Relaxed structures from a DFT study of gaseous AlMe(AsH3); name: (arsine)(methyl)aluminium

They can include metastable forms and fragments. An ion may have rearranged or come apart. Learned potentials proposed many of the starting structures.

The neutral form of AlMe(AsH3) (1 Al, 1 As, 1 C and 6 H atoms, singlet), relaxed in ωB97X-D3(BJ):
9
pbc="F F F"
Al -0.133 -0.923 -1.942
C 1.432 -0.357 -0.808
H 1.497 -0.906 0.141
H 2.365 -0.551 -1.352
H 1.427 0.713 -0.561
As -1.527 0.227 0.616
H -1.165 1.677 0.843
H -0.953 -0.246 1.932
H -2.942 0.364 1.13

The cation of AlMe(AsH3) (1 Al, 1 As, 1 C and 6 H atoms, charge +1, doublet), relaxed in ωB97X-D3(BJ):
9
pbc="F F F"
Al -0.173 -1.088 -0.891
C 1.61 -0.331 -0.969
H 2.07 -0.384 0.024
H 2.25 -0.854 -1.681
H 1.543 0.723 -1.261
As -1.542 0.254 0.86
H -0.99 1.53 1.415
H -1.862 -0.518 2.099
H -2.905 0.667 0.405

The anion of AlMe(AsH3) (1 Al, 1 As, 1 C and 6 H atoms, charge -1, doublet), relaxed in ωB97X-D3(BJ):
9
pbc="F F F"
Al 1.328 -0.868 0.818
C 1.451 0.193 -0.957
H 0.945 -0.305 -1.796
H 1.05 1.215 -0.886
H 2.511 0.282 -1.234
As -1.226 -0.312 0.894
H -1.672 1.157 0.883
H -1.887 -0.658 2.212
H -2.499 -0.705 0.066
